Relaxed structures from a DFT study of gaseous Zr(NEtMe)2; name: bis(ethylmethylamido)zirconium

They can include metastable forms and fragments. An ion may have rearranged or come apart. Learned potentials proposed many of the starting structures.

The neutral form of Zr(NEtMe)2 (6 C, 16 H, 2 N and 1 Zr atoms, singlet), relaxed in ωB97X-D3(BJ):
25
pbc="F F F"
Zr 0.464 -1.035 -0.326
C 1.431 2.353 0.145
C 2.454 1.528 -0.621
N 2.017 0.158 -0.782
C 2.964 -0.676 -1.502
H 0.464 2.365 -0.385
H 1.266 1.933 1.151
H 1.77 3.394 0.261
H 2.635 1.985 -1.614
H 3.427 1.552 -0.089
H 3.938 -0.755 -0.983
H 3.146 -0.318 -2.534
H 2.578 -1.716 -1.599
C -3.291 -1.782 0
C -1.962 -1.777 0.755
N -1.205 -0.533 0.671
C -1.815 0.598 1.331
H -3.776 -2.769 0.068
H -3.133 -1.541 -1.063
H -3.989 -1.039 0.416
H -2.123 -2.063 1.813
H -1.331 -2.602 0.338
H -2.034 0.375 2.394
H -1.133 1.459 1.302
H -2.762 0.908 0.852

The cation of Zr(NEtMe)2 (6 C, 16 H, 2 N and 1 Zr atoms, charge +1, doublet), relaxed in ωB97X-D3(BJ):
25
pbc="F F F"
Zr -0.157 0.299 -0.11
C -2.58 1.031 0.589
C -2.453 -0.308 1.335
N -1.146 -0.919 1.088
C -0.932 -2.193 1.753
H -3.557 1.499 0.77
H -1.842 1.79 0.941
H -2.531 0.913 -0.519
H -3.263 -0.979 0.997
H -2.598 -0.127 2.414
H 0.07 -2.58 1.514
H -1.005 -2.086 2.848
H -1.675 -2.94 1.425
C 0.991 2.054 -1.695
C 2.1 0.995 -1.579
N 1.676 -0.112 -0.72
C 2.662 -1.165 -0.55
H 1.3 2.888 -2.338
H 0.751 2.533 -0.717
H 0.068 1.657 -2.18
H 2.344 0.627 -2.591
H 3.006 1.476 -1.171
H 2.263 -1.953 0.107
H 3.586 -0.773 -0.093
H 2.921 -1.626 -1.519

The anion of Zr(NEtMe)2 (6 C, 16 H, 2 N and 1 Zr atoms, charge -1, doublet), relaxed in ωB97X-D3(BJ):
25
pbc="F F F"
Zr 0.192 -1.396 -0.642
C 1.645 1.748 0.131
C 2.453 0.971 -0.902
N 1.87 -0.31 -1.193
C 2.631 -1.069 -2.158
H 0.612 1.902 -0.222
H 1.594 1.189 1.08
H 2.097 2.735 0.33
H 2.54 1.583 -1.83
H 3.496 0.852 -0.529
H 3.66 -1.302 -1.806
H 2.717 -0.555 -3.14
H 2.139 -2.045 -2.357
C -2.73 1.077 1.136
C -1.625 0.111 1.589
N -1.352 -0.963 0.669
C -2.371 -1.991 0.633
H -2.878 1.887 1.873
H -3.694 0.559 1.008
H -2.461 1.527 0.167
H -0.696 0.688 1.734
H -1.893 -0.294 2.592
H -3.357 -1.634 0.269
H -2.064 -2.802 -0.06
H -2.527 -2.467 1.626
